Relaxed crystal structures

KMnZrF7 (Cmcm), relaxed in r2SCAN+U:
{"group": "Cmcm", "cell": {"a": 6.679, "b": 10.766, "c": 8.247}, "sites": [["K", "4a", 0, 0, 0], ["Zr", "4c", 0, 0.3063, 0.25], ["Mn", "4c", 0, 0.6926, 0.25], ["F", "4c", 0, 0.4953, 0.25], ["F", "8g", 0.3016, 0.3593, 0.25], ["F", "8g", 0.1822, 0.147, 0.25], ["F", "8f", 0, 0.2936, 0.0052]]}

TlMnF4 (C2/c), relaxed in r2SCAN+U:
{"group": "I2/a", "cell": {"a": 5.607, "b": 5.266, "c": 12.448, "beta": 96.67}, "sites": [["Tl", "4e", 0.25, 0.7798, 0], ["Mn", "4d", 0.25, 0.25, 0.25], ["F", "8f", 0.4499, 0.5287, 0.2897], ["F", "8f", 0.297, 0.1416, 0.3912]]}

KMnScF6 (P4/nmm), relaxed in r2SCAN+U:
{"group": "P4/nmm", "origin": 2, "cell": {"a": 5.815, "c": 8.302}, "sites": [["K", "2a", 0.75, 0.25, 0], ["Sc", "2c", 0.25, 0.25, 0.2562], ["Mn", "2c", 0.25, 0.25, 0.7398], ["F", "2c", 0.25, 0.25, 0.0047], ["F", "2c", 0.25, 0.25, 0.4926], ["F", "8j", 0.4943, 0.4943, 0.2294]]}

K3Mn2Sc2F13 (I4/mmm), relaxed in r2SCAN+U:
{"group": "I4/mmm", "cell": {"a": 4.115, "c": 32.501}, "sites": [["K", "2b", 0, 0, 0.5], ["K", "4e", 0, 0, 0.3721], ["Mn", "4e", 0, 0, 0.0653], ["Sc", "4e", 0, 0, 0.1974], ["F", "2a", 0, 0, 0], ["F", "4e", 0, 0, 0.1309], ["F", "4e", 0, 0, 0.2546], ["F", "8g", 0, 0.5, 0.0647], ["F", "8g", 0, 0.5, 0.1853]]}

Rb3Mn2As2F13 (C2/m), relaxed in r2SCAN+U:
{"group": "C2/m", "cell": {"a": 6.112, "b": 6.18, "c": 16.809, "beta": 94.66}, "sites": [["Rb", "2b", 0, 0.5, 0], ["Rb", "4i", 0.563, 0, 0.2423], ["Mn", "4i", 0.0286, 0, 0.1249], ["As", "4i", 0.1226, 0, 0.3927], ["F", "2a", 0, 0, 0], ["F", "8j", 0.2786, 0.2487, 0.1234], ["F", "4i", 0.0439, 0, 0.2487], ["F", "8j", 0.299, 0.205, 0.3625], ["F", "4i", 0.2534, 0, 0.49]]}

Cs3Mn2As2F13 (C2/m), relaxed in r2SCAN+U:
{"group": "C2/m", "cell": {"a": 6.223, "b": 6.346, "c": 17.165, "beta": 98.68}, "sites": [["Cs", "2b", 0, 0.5, 0], ["Cs", "4i", 0.6045, 0, 0.2491], ["Mn", "4i", 0.0521, 0, 0.125], ["As", "4i", 0.1641, 0, 0.3983], ["F", "2a", 0, 0, 0], ["F", "8j", 0.3022, 0.2498, 0.1252], ["F", "4i", 0.1018, 0, 0.2476], ["F", "8j", 0.3478, 0.1984, 0.3806], ["F", "4i", 0.2567, 0, 0.4995]]}

Tl3Mn2As2F13 (C2/m), relaxed in r2SCAN+U:
{"group": "C2/m", "cell": {"a": 6.111, "b": 6.202, "c": 16.948, "beta": 95.24}, "sites": [["Tl", "2b", 0, 0.5, 0], ["Tl", "4i", 0.5825, 0, 0.2384], ["Mn", "4i", 0.0338, 0, 0.1239], ["As", "4i", 0.1265, 0, 0.3938], ["F", "2a", 0, 0, 0], ["F", "8j", 0.28, 0.2503, 0.1219], ["F", "4i", 0.0399, 0, 0.2459], ["F", "8j", 0.3032, 0.2036, 0.3648], ["F", "4i", 0.2518, 0, 0.4912]]}

Rb3Mn2Sb2F13 (C2/m), relaxed in r2SCAN+U:
{"group": "C2/m", "cell": {"a": 6.149, "b": 6.216, "c": 17.294, "beta": 93.26}, "sites": [["Rb", "2b", 0, 0.5, 0], ["Rb", "4i", 0.5278, 0, 0.2295], ["Mn", "4i", 0.0185, 0, 0.121], ["Sb", "4i", 0.0135, 0, 0.3807], ["F", "2a", 0, 0, 0], ["F", "8j", 0.2677, 0.2516, 0.1181], ["F", "4i", 0.0528, 0, 0.2422], ["F", "8j", 0.3235, 0.274, 0.3355], ["F", "4i", 0.204, 0, 0.5393]]}

K3Mn2As2F13 (C2/m), relaxed in r2SCAN+U:
{"group": "C2/m", "cell": {"a": 6.049, "b": 6.07, "c": 16.781, "beta": 90.8}, "sites": [["K", "2b", 0, 0.5, 0], ["K", "4i", 0.53, 0, 0.235], ["Mn", "4i", 0.0072, 0, 0.1237], ["As", "4i", 0.0773, 0, 0.3839], ["F", "2a", 0, 0, 0], ["F", "8j", 0.2578, 0.2476, 0.1213], ["F", "4i", -0.0142, 0, 0.2465], ["F", "8j", 0.2459, 0.2103, 0.3447], ["F", "4i", 0.2386, 0, 0.4725]]}
